Relaxed surfaces of Zr5C4N (R-3m)

Miller indices refer to the conventional cell with roughly a = 3.3 Å, c = 40.6 Å. A slab's termination, or an adsorbate's site, needn't be the most stable one. Unless it was free, the lattice is the bulk crystal's, which may come from another functional.

A (1 0 -1 10) slab (16 C, 4 N and 20 Zr atoms), relaxed in RPBE:
40
Lattice="3.3358 0 0 0 16.6518 0 0 0 22.1411" pbc="T T F"
C 0 0.011 7.506
C 0 3.383 7.52
C 0 13.298 7.511
Zr 1.668 1.676 7.61
Zr 1.668 4.991 7.65
N 0 6.682 7.603
C 0 9.929 7.578
Zr 1.668 11.654 7.623
Zr 1.668 14.99 7.604
Zr 1.668 8.333 7.703
Zr 0 0.005 9.896
C 1.668 1.677 9.873
Zr 0 3.313 9.917
C 1.668 5.031 9.87
Zr 0 6.621 9.934
N 1.668 8.326 9.861
Zr 0 10.034 9.915
C 1.668 11.626 9.879
Zr 0 13.343 9.89
C 1.668 14.985 9.867
Zr 1.668 1.666 12.245
Zr 1.668 8.289 12.226
Zr 1.668 11.701 12.207
Zr 1.668 15.009 12.224
C 0 3.338 12.274
Zr 1.668 4.979 12.251
C 0 6.696 12.262
N 0 9.997 12.28
C 0 13.291 12.271
C 0 16.645 12.268
Zr 0 9.99 14.438
Zr 0 3.332 14.537
Zr 0 6.668 14.518
N 1.668 11.641 14.538
Zr 0 13.332 14.491
Zr 0 16.646 14.531
C 1.668 1.66 14.635
C 1.668 5.025 14.63
C 1.668 8.394 14.563
C 1.668 14.939 14.621

A (1 0 -1 10) slab with N added as an adsorbate (32 C, 9 N and 40 Zr atoms), relaxed in RPBE with the first 40 atoms held:
81
Lattice="6.6715 0 0 0 16.6518 0 0 0 22.1411" pbc="T T F"
C 0 0.011 6.256
C 3.336 0.011 6.256
C 0 3.383 6.27
C 3.336 3.383 6.27
C 0 9.929 6.328
C 3.336 9.929 6.328
C 0 13.298 6.261
C 3.336 13.298 6.261
Zr 1.668 1.676 6.36
Zr 5.004 1.676 6.36
Zr 1.668 4.991 6.4
Zr 5.004 4.991 6.4
N 0 6.682 6.353
N 3.336 6.682 6.353
Zr 1.668 11.654 6.373
Zr 5.004 11.654 6.373
Zr 1.668 14.99 6.354
Zr 5.004 14.99 6.354
Zr 1.668 8.333 6.453
Zr 5.004 8.333 6.453
Zr 0 0.005 8.646
Zr 3.336 0.005 8.646
C 1.668 1.677 8.623
C 5.004 1.677 8.623
C 1.668 5.031 8.62
C 5.004 5.031 8.62
N 1.668 8.326 8.611
N 5.004 8.326 8.611
C 1.668 11.626 8.629
C 5.004 11.626 8.629
Zr 0 13.343 8.64
Zr 3.336 13.343 8.64
C 1.668 14.985 8.617
C 5.004 14.985 8.617
Zr 0 3.313 8.667
Zr 3.336 3.313 8.667
Zr 0 6.621 8.684
Zr 3.336 6.621 8.684
Zr 0 10.034 8.665
Zr 3.336 10.034 8.665
Zr 1.668 11.702 10.947
Zr 5.004 11.701 10.95
Zr 5.004 1.649 10.975
Zr 1.668 1.652 10.993
C 3.34 3.328 11.039
C 6.667 3.328 11.038
Zr 1.668 4.998 11.031
Zr 5.003 4.987 11.009
C 3.343 6.7 11.004
C 6.665 6.7 11.004
Zr 1.669 8.291 10.989
Zr 5.003 8.291 10.977
N -0.001 10.002 11.022
N 3.337 10.002 11.022
C 3.338 13.295 11.014
C 6.67 13.295 11.014
Zr 1.668 14.999 10.963
Zr 5.004 14.997 10.965
C 0 16.643 11.017
C 3.336 16.643 11.017
Zr 0.006 10.018 13.182
Zr 3.329 10.017 13.182
Zr 3.338 13.331 13.233
Zr 6.67 13.331 13.233
Zr 3.391 3.27 13.281
Zr 6.616 3.268 13.281
C 1.669 5.002 13.334
Zr 3.374 6.72 13.306
Zr 6.632 6.721 13.303
C 5.004 8.39 13.323
C 1.667 8.459 13.283
N 1.668 11.642 13.289
N 5.004 11.651 13.295
Zr 0.007 16.62 13.273
Zr 3.329 16.621 13.273
C 1.668 1.662 13.396
C 5.004 1.674 13.363
C 5.004 5.039 13.365
C 1.668 14.947 13.369
C 5.003 14.947 13.379
N 1.668 5.584 14.495

A (1 0 -1 10) slab with N added as an adsorbate (32 C, 9 N and 40 Zr atoms), relaxed in RPBE with the first 40 atoms held:
81
Lattice="6.6715 0 0 0 16.6518 0 0 0 22.1411" pbc="T T F"
C 0 0.011 6.256
C 3.336 0.011 6.256
C 0 3.383 6.27
C 3.336 3.383 6.27
C 0 9.929 6.328
C 3.336 9.929 6.328
C 0 13.298 6.261
C 3.336 13.298 6.261
Zr 1.668 1.676 6.36
Zr 5.004 1.676 6.36
Zr 1.668 4.991 6.4
Zr 5.004 4.991 6.4
N 0 6.682 6.353
N 3.336 6.682 6.353
Zr 1.668 11.654 6.373
Zr 5.004 11.654 6.373
Zr 1.668 14.99 6.354
Zr 5.004 14.99 6.354
Zr 1.668 8.333 6.453
Zr 5.004 8.333 6.453
Zr 0 0.005 8.646
Zr 3.336 0.005 8.646
C 1.668 1.677 8.623
C 5.004 1.677 8.623
C 1.668 5.031 8.62
C 5.004 5.031 8.62
N 1.668 8.326 8.611
N 5.004 8.326 8.611
C 1.668 11.626 8.629
C 5.004 11.626 8.629
Zr 0 13.343 8.64
Zr 3.336 13.343 8.64
C 1.668 14.985 8.617
C 5.004 14.985 8.617
Zr 0 3.313 8.667
Zr 3.336 3.313 8.667
Zr 0 6.621 8.684
Zr 3.336 6.621 8.684
Zr 0 10.034 8.665
Zr 3.336 10.034 8.665
Zr 5.004 11.696 10.947
Zr 1.668 14.996 10.947
Zr 1.668 1.67 10.992
Zr 5.004 1.681 10.972
C 3.338 3.343 11.019
C 6.669 3.343 11.019
Zr 1.668 4.981 10.991
Zr 5.004 4.984 10.993
C 0 6.697 11.006
C 3.336 6.697 11.006
Zr 1.668 8.285 10.965
Zr 5.004 8.288 10.979
N 3.337 9.984 11.019
N 6.671 9.984 11.019
Zr 1.668 11.708 10.977
C 0.002 13.295 11.025
C 3.334 13.295 11.025
Zr 5.004 15.004 10.974
C 0.004 16.645 11.026
C 3.331 16.645 11.026
Zr 0.02 9.963 13.182
Zr 3.315 9.963 13.182
N 1.668 11.536 13.235
Zr 3.383 0.07 13.273
Zr 6.624 0.07 13.273
Zr 0.005 3.362 13.28
Zr 3.331 3.362 13.28
Zr 3.337 6.667 13.263
Zr 6.67 6.667 13.263
C 1.668 8.385 13.304
C 5.004 8.383 13.311
N 5.004 11.701 13.324
Zr 3.416 13.277 13.291
Zr 6.592 13.278 13.291
C 1.668 1.671 13.384
C 5.004 1.654 13.397
C 1.668 5.02 13.381
C 5.004 5.023 13.384
C 5.004 14.935 13.377
C 1.668 15.042 13.69
N 1.668 14.068 14.537
